Relaxed structures: P63/mmc Hf(0001) on I4/mcm CoSn2(100)

4 cells of Hf(0001) on 1 of CoSn2(100), with [1-100] along [001]; the film is strained by −1.2% and −1.8% in the plane and +0.6% along its normal. The learned potential PET-MAD placed the film on the substrate, for up to three pairs of terminations. DFT then relaxed up to 6 Å on each side of the interface, with the rest of the substrate held and the rest of the film rigid, and the same atoms of each slab alone.

The interface (8 Co, 20 Hf and 16 Sn atoms), relaxed in r2SCAN+rVV10:
44
Lattice="5.4157 0 0 0 6.2898 0 0 0 38.4" pbc="T T F"
Sn 5.414 1.487 7.319
Sn 2.707 4.789 7.329
Co 1.347 3.14 8.693
Co 4.06 3.138 8.693
Sn 2.705 1.003 9.205
Sn 5.412 5.281 9.207
Sn 5.414 2.022 10.562
Sn 2.705 4.265 10.557
Co 4.061 6.287 11.55
Co 1.355 0 11.551
Sn 2.708 2.096 12.579
Sn 0 4.194 12.579
Sn 0 1.049 13.627
Sn 2.708 5.241 13.627
Co 4.059 3.143 14.667
Co 1.346 3.158 14.734
Sn 2.685 1.087 15.693
Sn 5.403 5.222 15.694
Sn 0.03 2.069 16.886
Sn 2.637 4.255 16.896
Co 4.043 0.015 17.617
Co 1.323 0.022 17.931
Sn 2.862 1.958 18.733
Sn 5.234 4.358 18.735
Hf 4.07 0.043 20.687
Hf 1.274 1.632 21.076
Hf 1.428 4.816 21.051
Hf 4.035 3.206 21.216
Hf 2.305 0.093 23.462
Hf 4.94 1.595 23.525
Hf 4.962 4.866 23.48
Hf 2.16 3.219 23.552
Hf 4.04 0.086 26.063
Hf 1.333 1.659 26.063
Hf 4.04 3.231 26.063
Hf 1.333 4.803 26.063
Hf 2.223 0.081 28.632
Hf 4.931 1.653 28.632
Hf 2.223 3.226 28.632
Hf 4.931 4.798 28.632
Hf 4.035 0.081 31.075
Hf 1.327 1.654 31.075
Hf 4.035 3.226 31.075
Hf 1.327 4.799 31.075

The slab of I4/mcm CoSn2(100) alone (8 Co and 16 Sn atoms), relaxed in r2SCAN+rVV10:
24
Lattice="5.4157 0 0 0 6.2898 0 0 0 25.6" pbc="T T F"
Sn 5.414 1.487 7.013
Sn 2.707 4.789 7.023
Co 1.347 3.14 8.387
Co 4.06 3.138 8.388
Sn 2.705 1.003 8.9
Sn 5.412 5.281 8.901
Sn 5.414 2.022 10.256
Sn 2.705 4.265 10.252
Co 1.355 0 11.245
Co 4.061 6.287 11.244
Sn 2.708 2.096 12.274
Sn 0 4.194 12.274
Sn 0 1.049 13.321
Sn 2.708 5.241 13.321
Co 1.354 3.145 14.386
Co 4.061 3.144 14.384
Sn 2.708 1.13 15.368
Sn 5.415 5.159 15.367
Sn 5.415 2.131 16.698
Sn 2.707 4.157 16.697
Co 1.353 6.289 17.242
Co 4.061 6.289 17.242
Sn 2.708 1.644 18.608
Sn 5.415 4.643 18.608

The strained slab of P63/mmc Hf(0001) alone (20 Hf atoms), relaxed in r2SCAN+rVV10:
20
Lattice="5.4157 0 0 0 6.2898 0 0 0 23.04" pbc="T T F"
Hf 4.001 0.122 6.544
Hf 1.293 1.694 6.544
Hf 4.001 3.267 6.544
Hf 1.293 4.839 6.544
Hf 2.193 0.122 8.919
Hf 4.901 1.694 8.919
Hf 2.193 3.267 8.919
Hf 4.901 4.839 8.919
Hf 4.003 0.123 11.516
Hf 1.295 1.695 11.516
Hf 4.003 3.268 11.516
Hf 1.295 4.84 11.516
Hf 2.186 0.117 14.085
Hf 4.894 1.69 14.085
Hf 2.186 3.262 14.085
Hf 4.894 4.835 14.085
Hf 3.998 0.118 16.528
Hf 1.29 1.69 16.528
Hf 3.998 3.263 16.528
Hf 1.29 4.835 16.528
